Relaxed crystal structures

SO2 (Aea2), relaxed in r2SCAN:
{"group": "Aea2", "cell": {"a": 5.991, "b": 5.925, "c": 6.215}, "sites": [["S", "4a", 0, 0, 0], ["O", "8b", 0.1413, 0.1502, 0.1217]]}

SO3 (P21/c), relaxed in r2SCAN:
{"group": "P2_1/c", "cell": {"a": 6.021, "b": 4.073, "c": 10.234, "beta": 117}, "sites": [["S", "4e", 0.178, 0.2496, 0.3347], ["O", "4e", 0.9475, 0.4999, 0.3041], ["O", "4e", 0.3627, 0.4156, 0.312], ["O", "4e", 0.2152, 0.0854, 0.4642]]}

SO3 (P212121), relaxed in r2SCAN:
{"group": "P2_12_12_1", "cell": {"a": 5.985, "b": 4.076, "c": 9.173}, "sites": [["S", "4a", 0.113, 0.4963, 0.3345], ["O", "4a", 0.905, 0.7469, 0.3035], ["O", "4a", 0.3165, 0.6618, 0.3122], ["O", "4a", 0.0486, 0.3328, 0.4631]]}

SO3 (P212121), relaxed in SCAN:
{"group": "P2_12_12_1", "cell": {"a": 5.92, "b": 4.055, "c": 9.1}, "sites": [["S", "4a", 0.1164, 0.4906, 0.3336], ["O", "4a", 0.9047, 0.7406, 0.3052], ["O", "4a", 0.3199, 0.6589, 0.3091], ["O", "4a", 0.0557, 0.3254, 0.4633]]}

SO3 (R3m), relaxed in r2SCAN:
{"group": "R3m", "cell": {"a": 11.157, "c": 5.212}, "sites": [["S", "9b", 0.9146, 0.0854, 0], ["O", "9b", 0.0736, 0.9264, 0.9015], ["O", "9b", 0.9106, 0.0894, 0.2701], ["O", "9b", 0.8573, 0.1427, 0.8337]]}

SO3 (I-42d), relaxed in r2SCAN:
{"group": "I-42d", "cell": {"a": 10.832, "c": 4.086}, "sites": [["S", "8d", 0.345, 0.25, 0.125], ["O", "8d", 0.6814, 0.25, 0.125], ["O", "16e", 0.4041, 0.3485, 0.2866]]}
